Relaxed structures from a DFT study of the gas-phase abstraction WOCl4 + SiCl3 → WOCl3 + SiCl4

They can include metastable forms and fragments. Learned potentials proposed many of the starting structures.

The reactants' complex (7 Cl, 1 O, 1 Si and 1 W atoms, doublet), relaxed in ωB97X-D3(BJ):
10
pbc="F F F"
W -0.333 -0.529 1.388
Cl 1.858 -1.162 1.394
Cl -2.23 0.42 0.509
Cl 0.392 1.59 1.842
Cl -0.738 -2.335 0.046
O -0.87 -1.054 2.874
Cl -0.842 -0.291 -2.919
Si 0.375 0.599 -1.572
Cl 2.31 0.164 -1.972
Cl 0.078 2.598 -1.59
